Relaxed crystal structures

BaCeO3 (Pm-3m), relaxed in r2SCAN:
{"group": "Pm-3m", "cell": {"a": 4.444}, "sites": [["Ba", "1a", 0, 0, 0], ["Ce", "1b", 0.5, 0.5, 0.5], ["O", "3c", 0, 0.5, 0.5]]}
